Relaxed crystal structures

LiRhIn2 (Fm-3m), relaxed in PBEsol:
{"group": "Fm-3m", "cell": {"a": 6.424}, "sites": [["Li", "4a", 0, 0, 0], ["Rh", "4b", 0.5, 0.5, 0.5], ["In", "8c", 0.25, 0.25, 0.25]]}

CeRhIn5 (P4/mmm), relaxed in r2SCAN:
{"group": "P4/mmm", "cell": {"a": 4.686, "c": 7.53}, "sites": [["Ce", "1a", 0, 0, 0], ["Rh", "1b", 0, 0, 0.5], ["In", "1c", 0.5, 0.5, 0], ["In", "4i", 0, 0.5, 0.3051]]}
